Relaxed structures from a DFT study of Ti(NEtMe)4 adsorbed on bare Cu(111)

They can include metastable forms and reference structures, such as a clean host or a free molecule. Learned potentials proposed many of the starting structures, and made any amorphous part.

A slab (C12Cu108H32N4Ti), relaxed in vdW-DF2 with the first 54 atoms held:
157
Lattice="13.7917 0 0 -6.8958 11.9439 0 0 0 31.629" pbc="T T F"
Cu 3.065 0 5.271
Cu 7.662 0 5.271
Cu 12.259 0 5.271
Cu 0.766 1.327 5.271
Cu 5.363 1.327 5.271
Cu 9.961 1.327 5.271
Cu -1.533 2.655 5.271
Cu 3.065 2.655 5.271
Cu 7.662 2.655 5.271
Cu 0.767 3.981 5.271
Cu 5.363 3.981 5.271
Cu 9.961 3.981 5.271
Cu -1.533 5.308 5.271
Cu 3.065 5.308 5.271
Cu 7.662 5.308 5.271
Cu -3.831 6.636 5.271
Cu 0.766 6.636 5.271
Cu 5.363 6.636 5.271
Cu -1.533 7.963 5.271
Cu 3.065 7.963 5.271
Cu 7.662 7.963 5.271
Cu -3.831 9.289 5.271
Cu 0.767 9.289 5.271
Cu 5.363 9.289 5.271
Cu -6.13 10.617 5.271
Cu -1.533 10.617 5.271
Cu 3.065 10.617 5.271
Cu 1.533 0 7.439
Cu 6.13 0 7.439
Cu 10.726 0 7.439
Cu -0.766 1.327 7.439
Cu 3.831 1.327 7.439
Cu 8.428 1.327 7.439
Cu 1.533 2.655 7.439
Cu 6.13 2.655 7.439
Cu 10.726 2.655 7.439
Cu -0.766 3.981 7.439
Cu 3.831 3.981 7.439
Cu 8.428 3.981 7.439
Cu -3.065 5.308 7.439
Cu 1.533 5.308 7.439
Cu 6.13 5.308 7.439
Cu -0.767 6.636 7.439
Cu 3.831 6.636 7.439
Cu 8.428 6.636 7.439
Cu -3.065 7.963 7.439
Cu 1.533 7.963 7.439
Cu 6.13 7.963 7.439
Cu -5.363 9.289 7.439
Cu -0.767 9.289 7.439
Cu 3.831 9.289 7.439
Cu -3.065 10.617 7.439
Cu 1.533 10.617 7.439
Cu 6.13 10.617 7.439
Cu 2.282 1.3 9.591
Cu 6.877 1.303 9.586
Cu 11.477 1.299 9.589
Cu -0.017 2.625 9.591
Cu 4.579 2.627 9.591
Cu 9.175 2.628 9.589
Cu 2.282 3.952 9.59
Cu 6.878 3.954 9.592
Cu 11.475 3.95 9.589
Cu -0.017 5.278 9.588
Cu 4.581 5.279 9.589
Cu 9.176 5.277 9.588
Cu -2.317 6.605 9.588
Cu 2.282 6.604 9.583
Cu 6.881 6.607 9.59
Cu -0.019 7.931 9.586
Cu 4.584 7.934 9.587
Cu 9.178 7.934 9.588
Cu -2.315 9.263 9.592
Cu 2.286 9.263 9.588
Cu 6.883 9.262 9.589
Cu -4.614 10.592 9.589
Cu -0.017 10.589 9.588
Cu 4.582 10.589 9.591
Cu -2.315 11.917 9.592
Cu 2.284 11.917 9.588
Cu 6.883 11.916 9.589
Cu 9.938 1.295 11.745
Cu 0.742 3.938 11.75
Cu -1.558 5.261 11.744
Cu 0.744 6.591 11.744
Cu 5.341 6.589 11.748
Cu 9.929 6.59 11.743
Cu -1.563 7.915 11.742
Cu 3.041 7.911 11.733
Cu 0.743 9.238 11.73
Cu 5.342 9.245 11.743
Cu -3.864 9.251 11.741
Cu 3.043 10.581 11.742
Cu 0.737 11.91 11.731
Cu 5.345 11.907 11.747
Cu 0.743 1.286 11.755
Cu 5.337 1.288 11.753
Cu 3.04 2.612 11.755
Cu 7.637 2.613 11.755
Cu 12.235 2.612 11.754
Cu 5.338 3.939 11.755
Cu 9.935 3.94 11.755
Cu 3.041 5.263 11.751
Cu 7.636 5.264 11.753
Cu 7.637 7.92 11.753
Cu -1.555 10.577 11.752
Cu 7.636 10.576 11.755
Cu -3.857 11.902 11.754
H 2.895 10.618 14.053
H -1.814 7.961 14.197
H -1.111 10.399 14.256
H 4.191 8.581 14.433
H 0.61 4.114 14.662
H 1.173 6.501 14.78
C 2.658 10.661 15.141
H 1.659 11.103 15.205
H 10.481 0.669 15.349
C -1.673 7.918 15.296
H -3.316 10.209 15.41
C -1.121 10.308 15.362
H 2.474 5.552 15.489
H -1.304 6.924 15.545
C 3.878 8.57 15.492
C 0.526 4.616 15.63
C 1.428 5.87 15.644
H -2.648 11.829 15.605
H -2.667 8.031 15.747
N -0.728 8.943 15.748
N 2.616 9.298 15.675
H -0.361 11.006 15.731
H 4.699 11.285 15.674
H -0.523 4.878 15.79
H 3.766 7.529 15.798
C 3.669 11.623 15.806
C -2.504 10.777 15.868
H 4.703 9.004 16.074
H 0.823 3.902 16.401
Ti 1.016 8.589 16.598
N 1.333 6.695 16.868
H 3.467 11.715 16.877
H -2.58 10.678 16.954
H 2.747 5.556 17.98
C 1.744 5.997 18.094
H -0.485 11.785 18.191
H 1.056 5.185 18.359
N 1.002 9.418 18.362
H 3.106 9.312 18.549
H -1.075 9.362 18.613
H 1.768 6.7 18.926
C 2.25 9.728 19.081
C -0.211 9.818 19.103
H 2.42 10.808 19.187
C -0.428 11.347 19.191
H -1.361 11.567 19.716
H 0.383 11.839 19.732
H 2.234 9.294 20.092
H -0.165 9.404 20.122

The free adsorbate (C12H32N4Ti), relaxed in rev-vdW-DF2:
49
C12H32N4Ti
Ti 0.053 -0.2 -0.113
C -3.121 1.434 -1.546
C -2.336 0.15 -1.831
N -1.774 -0.474 -0.639
C -2.743 -1.221 0.142
H -3.96 1.251 -0.86
H -2.458 2.184 -1.091
H -3.533 1.854 -2.476
H -1.516 0.384 -2.531
H -2.991 -0.579 -2.353
H -3.199 -2.033 -0.459
H -2.256 -1.681 1.014
H -3.573 -0.589 0.517
C 1.913 3.292 0.381
C 0.558 2.768 -0.109
N 0.63 1.505 -0.826
C 1.161 1.635 -2.171
H 1.79 4.238 0.93
H 2.601 3.478 -0.456
H 2.382 2.557 1.053
H -0.11 2.648 0.761
H 0.081 3.536 -0.756
H 2.195 2.032 -2.191
H 0.538 2.32 -2.783
H 1.177 0.657 -2.673
C 0.015 1.474 3.524
C -0.7 0.496 2.586
N 0.183 -0.357 1.802
C 0.931 -1.316 2.59
H 0.59 0.942 4.295
H 0.711 2.115 2.963
H -0.714 2.117 4.037
H -1.344 1.067 1.89
H -1.393 -0.137 3.185
H 1.481 -2 1.931
H 0.255 -1.926 3.225
H 1.665 -0.836 3.265
C 0.775 -4.083 -1.063
C 0.624 -2.728 -1.762
N 1.05 -1.599 -0.954
C 2.49 -1.476 -0.796
H 0.423 -4.896 -1.716
H 1.822 -4.295 -0.803
H 0.181 -4.102 -0.137
H -0.433 -2.575 -2.029
H 1.2 -2.744 -2.713
H 2.736 -0.551 -0.244
H 2.936 -2.317 -0.231
H 3.003 -1.421 -1.777

The free adsorbate (C12H32N4Ti), relaxed in vdW-DF2:
49
C12H32N4Ti
Ti 0.079 -0.195 -0.15
C -3.208 1.469 -1.499
C -2.383 0.212 -1.859
N -1.775 -0.459 -0.694
C -2.726 -1.291 0.061
H -4.024 1.23 -0.813
H -2.566 2.215 -1.024
H -3.644 1.911 -2.399
H -1.587 0.503 -2.551
H -3.024 -0.503 -2.398
H -3.15 -2.081 -0.577
H -2.219 -1.773 0.899
H -3.566 -0.71 0.467
C 1.885 3.377 0.398
C 0.548 2.814 -0.134
N 0.671 1.536 -0.857
C 1.246 1.687 -2.204
H 1.717 4.312 0.94
H 2.585 3.584 -0.414
H 2.353 2.661 1.078
H -0.134 2.674 0.71
H 0.076 3.563 -0.792
H 2.266 2.095 -2.185
H 0.633 2.364 -2.82
H 1.286 0.719 -2.706
C 0.025 1.476 3.561
C -0.703 0.486 2.624
N 0.187 -0.353 1.797
C 0.955 -1.333 2.577
H 0.629 0.952 4.304
H 0.684 2.136 2.992
H -0.702 2.092 4.097
H -1.363 1.052 1.955
H -1.359 -0.162 3.229
H 1.504 -1.995 1.907
H 0.289 -1.954 3.197
H 1.681 -0.859 3.251
C 0.696 -4.118 -0.957
C 0.635 -2.791 -1.747
N 1.101 -1.622 -0.984
C 2.565 -1.541 -0.848
H 0.333 -4.945 -1.573
H 1.716 -4.356 -0.647
H 0.073 -4.054 -0.062
H -0.398 -2.605 -2.05
H 1.232 -2.891 -2.668
H 2.847 -0.618 -0.331
H 2.983 -2.378 -0.272
H 3.056 -1.535 -1.833
